Relaxed surfaces of NiPd3Si4 (P21/m)

Miller indices refer to the conventional cell with roughly a = 5.5 Å, b = 3.4 Å, c = 12.1 Å, beta = 90.3°. A slab's termination, or an adsorbate's site, needn't be the most stable one. Unless it was free, the lattice is the bulk crystal's, which may come from another functional.

A (012) slab (6 Ni, 18 Pd and 24 Si atoms), relaxed in RPBE:
48
Lattice="5.5763 0 0 -0.0439 14.0303 0 0 0 22.3314" pbc="T T F"
Si 0.904 9.362 7.322
Si 0.853 2.313 7.418
Si 1.756 5.765 7.388
Si 1.746 12.954 7.418
Pd 2.776 3.703 8.118
Pd 5.543 7.184 8.122
Pd 2.747 10.791 8.148
Ni 0.03 0.275 8.267
Pd 2.698 7.91 8.343
Pd 2.744 0.933 8.387
Ni 0.071 4.382 8.439
Pd 0.024 11.512 8.374
Si 3.801 5.76 9.018
Si 4.55 9.354 9.038
Si 4.634 2.357 9.123
Si 3.814 12.932 9.087
Si 1.671 4.285 10.202
Si 0.992 7.904 10.224
Si 0.928 0.873 10.265
Si 1.712 11.463 10.259
Pd 2.79 2.273 11.037
Pd 5.516 5.75 11.003
Ni 5.522 12.851 11.011
Pd 2.801 9.348 11.06
Ni 0.01 2.866 11.32
Pd 2.731 6.369 11.271
Pd 0.017 9.967 11.328
Pd 2.742 13.445 11.295
Si 4.648 0.814 12.066
Si 3.82 4.255 12.073
Si 4.54 7.813 12.108
Si 3.861 11.433 12.129
Si 1.718 2.786 13.245
Si 0.899 13.36 13.208
Si 0.982 6.364 13.294
Si 1.732 9.957 13.313
Pd 2.832 0.754 13.944
Ni 5.461 11.336 13.893
Pd 5.508 4.205 13.957
Pd 2.834 7.807 13.988
Ni 5.546 1.412 14.064
Pd 2.785 4.926 14.184
Pd -0.01 8.533 14.21
Pd 2.756 12.014 14.213
Si 3.786 2.764 14.914
Si 3.776 9.952 14.943
Si 4.679 13.404 14.913
Si 4.628 6.355 15.009

A (012) slab with O added as an adsorbate (12 Ni, 1 O, 36 Pd and 48 Si atoms), relaxed in RPBE with the first 48 atoms held:
97
Lattice="11.1526 0 0 -0.0439 14.0303 0 0 0 22.3314" pbc="T T F"
Si 1.756 5.765 6.138
Si 7.333 5.765 6.138
Si 0.904 9.362 6.072
Si 6.481 9.362 6.072
Si 0.853 2.313 6.168
Si 6.43 2.313 6.168
Si 1.746 12.954 6.168
Si 7.322 12.954 6.168
Pd 2.776 3.703 6.868
Pd 8.353 3.703 6.868
Pd 5.543 7.184 6.872
Pd 11.119 7.184 6.872
Pd 2.747 10.791 6.898
Pd 8.323 10.791 6.898
Ni 0.03 0.275 7.017
Ni 5.607 0.275 7.017
Pd 2.744 0.933 7.137
Pd 8.32 0.933 7.137
Pd 2.698 7.91 7.093
Pd 8.274 7.91 7.093
Pd 0.024 11.512 7.124
Pd 5.6 11.512 7.124
Ni 0.071 4.382 7.189
Ni 5.647 4.382 7.189
Si 3.801 5.76 7.768
Si 9.377 5.76 7.768
Si 4.55 9.354 7.788
Si 10.127 9.354 7.788
Si 3.814 12.932 7.837
Si 9.39 12.932 7.837
Si 4.634 2.357 7.873
Si 10.21 2.357 7.873
Si 0.928 0.873 9.015
Si 6.505 0.873 9.015
Si 1.671 4.285 8.952
Si 7.248 4.285 8.952
Si 0.992 7.904 8.974
Si 6.568 7.904 8.974
Si 1.712 11.463 9.009
Si 7.289 11.463 9.009
Pd 2.79 2.273 9.787
Pd 8.367 2.273 9.787
Pd 5.516 5.75 9.753
Pd 11.092 5.75 9.753
Pd 2.801 9.348 9.81
Pd 8.377 9.348 9.81
Ni 5.522 12.851 9.761
Ni 11.098 12.851 9.761
Pd 2.742 6.368 9.995
Pd 8.305 6.365 10.023
Pd 5.584 9.928 10.037
Pd 2.737 13.478 10.029
Pd 8.339 13.453 10.035
Ni 0.019 2.866 10.072
Ni 5.586 2.899 10.051
Pd 0.018 9.962 10.07
Si 3.801 11.413 10.746
Si 10.235 0.818 10.831
Si 4.657 0.862 10.838
Si 9.398 4.248 10.83
Si 3.817 4.262 10.839
Si 10.109 7.813 10.852
Si 9.446 11.431 10.861
Si 4.546 7.812 10.96
Si 6.504 13.471 11.935
Si 1.744 2.732 12.031
Si 7.269 2.79 12.013
Si 0.973 6.324 12.04
Si 7.304 9.943 12.023
Si 0.93 13.377 11.995
Si 6.533 6.43 12.089
Si 1.77 9.907 12.096
Ni 5.53 11.433 12.276
Ni 11.066 11.323 12.599
Pd 8.425 0.777 12.718
Pd 5.509 4.234 12.744
Pd 11.093 4.183 12.708
Pd 2.769 7.751 12.663
Pd 8.404 7.826 12.732
Pd 2.902 0.711 12.795
Ni 11.128 1.405 12.835
Pd 2.781 11.933 12.841
Ni 5.553 1.37 12.911
Pd 8.358 4.944 12.923
Pd -0.025 8.526 12.939
Pd 8.329 12.038 12.906
Pd 2.78 4.88 12.966
Pd 5.507 8.69 13.119
Si 9.357 9.978 13.638
Si 3.81 2.757 13.678
Si 9.358 2.785 13.669
Si 4.561 6.465 13.685
Si 4.711 13.23 13.685
Si 10.258 13.385 13.65
Si 10.21 6.358 13.755
Si 4.564 10.725 14.225
O 4.848 12.21 15.084

A (012) slab with O added as an adsorbate (12 Ni, 1 O, 36 Pd and 48 Si atoms), relaxed in RPBE with the first 48 atoms held:
97
Lattice="11.1526 0 0 -0.0439 14.0303 0 0 0 22.3314" pbc="T T F"
Si 1.756 5.765 6.138
Si 7.333 5.765 6.138
Si 0.904 9.362 6.072
Si 6.481 9.362 6.072
Si 0.853 2.313 6.168
Si 6.43 2.313 6.168
Si 1.746 12.954 6.168
Si 7.322 12.954 6.168
Pd 2.776 3.703 6.868
Pd 8.353 3.703 6.868
Pd 5.543 7.184 6.872
Pd 11.119 7.184 6.872
Pd 2.747 10.791 6.898
Pd 8.323 10.791 6.898
Ni 0.03 0.275 7.017
Ni 5.607 0.275 7.017
Pd 2.744 0.933 7.137
Pd 8.32 0.933 7.137
Pd 2.698 7.91 7.093
Pd 8.274 7.91 7.093
Pd 0.024 11.512 7.124
Pd 5.6 11.512 7.124
Ni 0.071 4.382 7.189
Ni 5.647 4.382 7.189
Si 3.801 5.76 7.768
Si 9.377 5.76 7.768
Si 4.55 9.354 7.788
Si 10.127 9.354 7.788
Si 3.814 12.932 7.837
Si 9.39 12.932 7.837
Si 4.634 2.357 7.873
Si 10.21 2.357 7.873
Si 0.928 0.873 9.015
Si 6.505 0.873 9.015
Si 1.671 4.285 8.952
Si 7.248 4.285 8.952
Si 0.992 7.904 8.974
Si 6.568 7.904 8.974
Si 1.712 11.463 9.009
Si 7.289 11.463 9.009
Pd 2.79 2.273 9.787
Pd 8.367 2.273 9.787
Pd 5.516 5.75 9.753
Pd 11.092 5.75 9.753
Pd 2.801 9.348 9.81
Pd 8.377 9.348 9.81
Ni 5.522 12.851 9.761
Ni 11.098 12.851 9.761
Pd 2.733 6.376 9.999
Pd 8.306 6.365 10.014
Pd 2.739 13.447 10.049
Pd 8.321 13.448 10.04
Ni 0.009 2.869 10.055
Ni 5.584 2.87 10.055
Pd 0.016 9.965 10.079
Pd 5.593 9.967 10.075
Si 4.639 0.819 10.823
Si 10.225 0.821 10.815
Si 9.397 4.246 10.823
Si 3.815 4.258 10.834
Si 4.54 7.814 10.861
Si 10.114 7.809 10.863
Si 3.868 11.44 10.883
Si 9.443 11.44 10.878
Si 1.739 2.768 12.007
Si 7.276 2.78 11.998
Si 6.56 6.347 12.043
Si 0.912 13.37 11.98
Si 6.483 13.352 11.953
Si 0.984 6.35 12.056
Si 7.304 9.946 12.073
Si 1.729 9.95 12.063
Ni 11.039 11.334 12.645
Pd 8.409 0.748 12.683
Pd 2.847 0.755 12.741
Pd 5.481 4.192 12.719
Pd 11.082 4.185 12.68
Pd 2.832 7.799 12.735
Pd 8.409 7.797 12.732
Ni 5.462 11.324 12.655
Ni 5.553 1.385 12.819
Ni 11.126 1.41 12.81
Pd 2.773 4.894 12.918
Pd 8.356 4.916 12.925
Pd -0.01 8.527 12.959
Pd 5.564 8.52 12.97
Pd 2.754 11.999 12.967
Pd 8.338 12.005 12.961
Si 4.675 13.399 13.633
Si 9.365 2.755 13.656
Si 4.615 6.32 13.704
Si 10.203 6.335 13.748
Si 3.777 9.942 13.696
Si 9.354 9.943 13.695
Si 10.254 13.413 13.662
Si 3.866 2.713 13.908
O 3.499 2.883 15.415

A (012) slab (12 Ni, 36 Pd and 48 Si atoms), relaxed in RPBE with the first 48 atoms held:
96
Lattice="11.1526 0 0 -0.0439 14.0303 0 0 0 22.3314" pbc="T T F"
Si 1.756 5.765 6.138
Si 7.333 5.765 6.138
Si 0.904 9.362 6.072
Si 6.481 9.362 6.072
Si 0.853 2.313 6.168
Si 6.43 2.313 6.168
Si 1.746 12.954 6.168
Si 7.322 12.954 6.168
Pd 2.776 3.703 6.868
Pd 8.353 3.703 6.868
Pd 5.543 7.184 6.872
Pd 11.119 7.184 6.872
Pd 2.747 10.791 6.898
Pd 8.323 10.791 6.898
Ni 0.03 0.275 7.017
Ni 5.607 0.275 7.017
Pd 2.744 0.933 7.137
Pd 8.32 0.933 7.137
Pd 2.698 7.91 7.093
Pd 8.274 7.91 7.093
Pd 0.024 11.512 7.124
Pd 5.6 11.512 7.124
Ni 0.071 4.382 7.189
Ni 5.647 4.382 7.189
Si 3.801 5.76 7.768
Si 9.377 5.76 7.768
Si 4.55 9.354 7.788
Si 10.127 9.354 7.788
Si 3.814 12.932 7.837
Si 9.39 12.932 7.837
Si 4.634 2.357 7.873
Si 10.21 2.357 7.873
Si 0.928 0.873 9.015
Si 6.505 0.873 9.015
Si 1.671 4.285 8.952
Si 7.248 4.285 8.952
Si 0.992 7.904 8.974
Si 6.568 7.904 8.974
Si 1.712 11.463 9.009
Si 7.289 11.463 9.009
Pd 2.79 2.273 9.787
Pd 8.367 2.273 9.787
Pd 5.516 5.75 9.753
Pd 11.092 5.75 9.753
Pd 2.801 9.348 9.81
Pd 8.377 9.348 9.81
Ni 5.522 12.851 9.761
Ni 11.098 12.851 9.761
Pd 2.731 6.367 10.023
Pd 8.307 6.367 10.023
Pd 2.742 13.444 10.045
Pd 8.318 13.445 10.044
Ni 0.013 2.869 10.069
Ni 5.589 2.868 10.069
Pd 0.017 9.966 10.08
Pd 5.592 9.966 10.079
Si 4.644 0.817 10.819
Si 10.222 0.816 10.819
Si 3.822 4.252 10.832
Si 9.399 4.252 10.832
Si 4.536 7.813 10.865
Si 10.113 7.813 10.865
Si 3.865 11.437 10.885
Si 9.44 11.437 10.882
Si 1.719 2.777 11.999
Si 7.294 2.777 11.998
Si 0.898 13.353 11.963
Si 6.474 13.354 11.963
Si 0.98 6.353 12.051
Si 6.556 6.354 12.052
Si 1.732 9.948 12.067
Si 7.307 9.948 12.068
Ni 5.462 11.325 12.648
Ni 11.037 11.325 12.645
Pd 2.832 0.743 12.699
Pd 8.407 0.744 12.697
Pd 5.508 4.193 12.713
Pd 11.085 4.193 12.713
Pd 2.832 7.798 12.739
Pd 8.408 7.798 12.742
Ni 5.545 1.404 12.818
Ni 11.122 1.404 12.817
Pd 2.785 4.918 12.941
Pd 8.36 4.918 12.94
Pd -0.013 8.525 12.962
Pd 5.563 8.527 12.962
Pd 2.754 12.003 12.965
Pd 8.331 12.005 12.963
Si 3.785 2.754 13.675
Si 9.361 2.754 13.673
Si 3.773 9.945 13.71
Si 9.351 9.945 13.706
Si 4.676 13.395 13.669
Si 10.253 13.396 13.669
Si 4.626 6.347 13.771
Si 10.203 6.346 13.77

A (012) slab with O2H added as an adsorbate (1 H, 12 Ni, 2 O, 36 Pd and 48 Si atoms), relaxed in RPBE with the first 48 atoms held:
99
Lattice="11.1526 0 0 -0.0439 14.0303 0 0 0 22.3314" pbc="T T F"
Si 1.756 5.765 6.138
Si 7.333 5.765 6.138
Si 0.904 9.362 6.072
Si 6.481 9.362 6.072
Si 0.853 2.313 6.168
Si 6.43 2.313 6.168
Si 1.746 12.954 6.168
Si 7.322 12.954 6.168
Pd 2.776 3.703 6.868
Pd 8.353 3.703 6.868
Pd 5.543 7.184 6.872
Pd 11.119 7.184 6.872
Pd 2.747 10.791 6.898
Pd 8.323 10.791 6.898
Ni 0.03 0.275 7.017
Ni 5.607 0.275 7.017
Pd 2.744 0.933 7.137
Pd 8.32 0.933 7.137
Pd 2.698 7.91 7.093
Pd 8.274 7.91 7.093
Pd 0.024 11.512 7.124
Pd 5.6 11.512 7.124
Ni 0.071 4.382 7.189
Ni 5.647 4.382 7.189
Si 3.801 5.76 7.768
Si 9.377 5.76 7.768
Si 4.55 9.354 7.788
Si 10.127 9.354 7.788
Si 3.814 12.932 7.837
Si 9.39 12.932 7.837
Si 4.634 2.357 7.873
Si 10.21 2.357 7.873
Si 0.928 0.873 9.015
Si 6.505 0.873 9.015
Si 1.671 4.285 8.952
Si 7.248 4.285 8.952
Si 0.992 7.904 8.974
Si 6.568 7.904 8.974
Si 1.712 11.463 9.009
Si 7.289 11.463 9.009
Pd 2.79 2.273 9.787
Pd 8.367 2.273 9.787
Pd 5.516 5.75 9.753
Pd 11.092 5.75 9.753
Pd 2.801 9.348 9.81
Pd 8.377 9.348 9.81
Ni 5.522 12.851 9.761
Ni 11.098 12.851 9.761
Pd 2.733 6.373 10.013
Pd 8.304 6.364 10.022
Pd 8.319 13.448 10.044
Ni 0.007 2.87 10.062
Ni 5.591 2.872 10.062
Pd 0.016 9.965 10.079
Pd 5.593 9.969 10.076
Pd 2.738 13.446 10.052
Si 4.647 0.814 10.806
Si 10.221 0.82 10.82
Si 3.824 4.263 10.808
Si 9.396 4.25 10.829
Si 4.541 7.817 10.864
Si 10.11 7.811 10.865
Si 3.869 11.439 10.887
Si 9.44 11.439 10.879
Si 1.713 2.776 11.997
Si 7.276 2.782 12.001
Si 6.552 6.355 12.049
Si 0.9 13.362 11.968
Si 6.474 13.352 11.955
Si 0.973 6.357 12.052
Si 7.304 9.948 12.074
Si 1.729 9.952 12.064
Ni 11.037 11.332 12.644
Pd 8.401 0.747 12.691
Pd 2.837 0.759 12.712
Pd 5.488 4.2 12.746
Pd 11.08 4.195 12.702
Pd 2.829 7.8 12.731
Pd 8.407 7.799 12.738
Ni 5.461 11.325 12.66
Ni 5.541 1.388 12.812
Ni 11.122 1.409 12.818
Pd 2.79 4.908 12.907
Pd 8.353 4.919 12.932
Pd -0.013 8.529 12.96
Pd 5.562 8.527 12.971
Pd 2.756 12.009 12.966
Pd 8.333 12.006 12.961
Si 3.81 2.729 13.729
Si 9.358 2.757 13.667
Si 4.624 6.343 13.748
Si 3.771 9.946 13.707
Si 9.351 9.947 13.705
Si 4.678 13.401 13.658
Si 10.25 13.407 13.665
Si 10.197 6.343 13.765
O 3.524 2.982 15.389
O 3.127 1.723 16.105
H 3.604 1.89 16.942

A (012) slab with H added as an adsorbate (1 H, 12 Ni, 36 Pd and 48 Si atoms), relaxed in RPBE with the first 48 atoms held:
97
Lattice="11.1526 0 0 -0.0439 14.0303 0 0 0 22.3314" pbc="T T F"
Si 1.756 5.765 6.138
Si 7.333 5.765 6.138
Si 0.904 9.362 6.072
Si 6.481 9.362 6.072
Si 0.853 2.313 6.168
Si 6.43 2.313 6.168
Si 1.746 12.954 6.168
Si 7.322 12.954 6.168
Pd 2.776 3.703 6.868
Pd 8.353 3.703 6.868
Pd 5.543 7.184 6.872
Pd 11.119 7.184 6.872
Pd 2.747 10.791 6.898
Pd 8.323 10.791 6.898
Ni 0.03 0.275 7.017
Ni 5.607 0.275 7.017
Pd 2.744 0.933 7.137
Pd 8.32 0.933 7.137
Pd 2.698 7.91 7.093
Pd 8.274 7.91 7.093
Pd 0.024 11.512 7.124
Pd 5.6 11.512 7.124
Ni 0.071 4.382 7.189
Ni 5.647 4.382 7.189
Si 3.801 5.76 7.768
Si 9.377 5.76 7.768
Si 4.55 9.354 7.788
Si 10.127 9.354 7.788
Si 3.814 12.932 7.837
Si 9.39 12.932 7.837
Si 4.634 2.357 7.873
Si 10.21 2.357 7.873
Si 0.928 0.873 9.015
Si 6.505 0.873 9.015
Si 1.671 4.285 8.952
Si 7.248 4.285 8.952
Si 0.992 7.904 8.974
Si 6.568 7.904 8.974
Si 1.712 11.463 9.009
Si 7.289 11.463 9.009
Pd 2.79 2.273 9.787
Pd 8.367 2.273 9.787
Pd 5.516 5.75 9.753
Pd 11.092 5.75 9.753
Pd 2.801 9.348 9.81
Pd 8.377 9.348 9.81
Ni 5.522 12.851 9.761
Ni 11.098 12.851 9.761
Ni 5.594 2.871 10.049
Pd 2.732 6.368 10.023
Pd 8.301 6.362 10.023
Pd 2.741 13.444 10.048
Pd 8.315 13.447 10.045
Ni 0.01 2.865 10.068
Pd 0.016 9.963 10.08
Pd 5.593 9.968 10.078
Si 4.645 0.82 10.812
Si 10.219 0.816 10.818
Si 9.4 4.248 10.827
Si 3.833 4.259 10.817
Si 4.538 7.817 10.868
Si 10.107 7.809 10.866
Si 3.871 11.441 10.892
Si 9.44 11.438 10.878
Si 1.744 2.772 12.033
Si 7.259 2.773 11.995
Si 0.973 6.355 12.047
Si 0.901 13.349 11.959
Si 6.457 13.356 11.968
Si 6.543 6.342 12.057
Si 1.731 9.944 12.069
Si 7.295 9.942 12.075
Ni 11.034 11.325 12.644
Pd 2.83 0.731 12.694
Pd 8.397 0.743 12.687
Pd 11.088 4.187 12.708
Pd 2.829 7.795 12.738
Pd 8.401 7.792 12.739
Ni 5.457 11.323 12.666
Ni 5.527 1.391 12.828
Ni 11.127 1.404 12.814
Pd 5.483 4.194 12.751
Pd 2.784 4.913 12.906
Pd 8.354 4.911 12.929
Pd -0.017 8.526 12.962
Pd 5.559 8.513 12.977
Pd 2.754 11.994 12.975
Pd 8.326 12.004 12.956
Si 9.357 2.751 13.647
Si 3.772 9.936 13.718
Si 9.344 9.943 13.699
Si 4.66 13.408 13.68
Si 10.247 13.4 13.656
Si 3.792 2.72 13.757
Si 4.618 6.326 13.772
Si 10.196 6.339 13.757
H 3.413 2.782 15.213

A (012) slab with H added as an adsorbate (1 H, 6 Ni, 18 Pd and 24 Si atoms), relaxed in r2SCAN with the first 28 atoms held:
49
Lattice="5.4714 0 0 -0.0408 13.8318 0 0 0 22.2938" pbc="T T F"
Si 1.724 5.721 6.134
Si 0.885 9.272 6.073
Si 0.826 2.321 6.17
Si 1.714 12.816 6.168
Pd 2.722 3.691 6.874
Pd 5.438 7.122 6.876
Pd 2.698 10.681 6.905
Ni 0.027 0.318 7.022
Pd 2.688 0.961 7.146
Pd 2.648 7.839 7.095
Pd 0.026 11.394 7.129
Ni 0.07 4.358 7.191
Si 3.727 5.715 7.768
Si 4.471 9.26 7.79
Si 3.741 12.79 7.84
Si 4.551 2.364 7.876
Si 1.636 4.241 8.931
Si 0.905 0.878 8.996
Si 0.976 7.813 8.952
Si 1.679 11.325 8.991
Pd 5.411 5.693 9.728
Ni 5.42 12.693 9.746
Pd 2.737 2.261 9.764
Pd 2.75 9.238 9.786
Ni 0.011 2.841 10.047
Pd 2.68 6.296 10.008
Pd 2.694 13.273 10.03
Pd 0.02 9.842 10.066
Si 4.563 0.831 10.798
Si 3.76 4.213 10.794
Si 4.452 7.723 10.845
Si 3.798 11.295 10.868
Si 0.863 13.165 11.925
Si 1.68 2.733 11.995
Si 0.938 6.26 12.003
Si 1.692 9.805 12.037
Pd 2.77 0.722 12.633
Ni 5.353 11.167 12.619
Pd 5.379 4.128 12.702
Pd 2.772 7.681 12.69
Ni 5.429 1.372 12.783
Pd 2.719 4.84 12.85
Pd -0.018 8.395 12.929
Pd 2.702 11.828 12.924
Si 4.576 13.231 13.627
Si 3.714 2.676 13.705
Si 4.529 6.229 13.712
Si 3.699 9.799 13.667
H 3.323 2.748 15.142

A (012) slab with H added as an adsorbate (1 H, 6 Ni, 18 Pd and 24 Si atoms), relaxed in HSE06+D4 with the first 28 atoms held:
49
Lattice="5.4714 0 0 -0.0408 13.8318 0 0 0 22.2938" pbc="T T F"
Si 1.724 5.721 6.134
Si 0.885 9.272 6.073
Si 0.826 2.321 6.17
Si 1.714 12.816 6.168
Pd 2.722 3.691 6.874
Pd 5.438 7.122 6.876
Pd 2.698 10.681 6.905
Ni 0.027 0.318 7.022
Pd 2.688 0.961 7.146
Pd 2.648 7.839 7.095
Pd 0.026 11.394 7.129
Ni 0.07 4.358 7.191
Si 3.727 5.715 7.768
Si 4.471 9.26 7.79
Si 3.741 12.79 7.84
Si 4.551 2.364 7.876
Si 1.636 4.241 8.931
Si 0.905 0.878 8.996
Si 0.976 7.813 8.952
Si 1.679 11.325 8.991
Pd 5.411 5.693 9.728
Ni 5.42 12.693 9.746
Pd 2.737 2.261 9.764
Pd 2.75 9.238 9.786
Ni 0.011 2.841 10.047
Pd 2.68 6.296 10.008
Pd 2.694 13.273 10.03
Pd 0.02 9.842 10.066
Si 4.549 0.844 10.742
Si 3.754 4.213 10.726
Si 4.46 7.726 10.764
Si 3.789 11.295 10.794
Si 0.895 13.221 11.832
Si 1.669 2.783 11.915
Si 0.964 6.306 11.909
Si 1.68 9.862 11.956
Ni 5.36 11.231 12.537
Pd 2.767 0.781 12.573
Pd 5.381 4.19 12.608
Pd 2.778 7.738 12.597
Ni 5.434 1.43 12.705
Pd 2.72 4.897 12.763
Pd -0.003 8.436 12.84
Pd 2.697 11.882 12.842
Si 3.711 9.843 13.48
Si 4.579 13.283 13.458
Si 3.708 2.746 13.587
Si 4.537 6.281 13.551
H 3.318 2.839 15.025
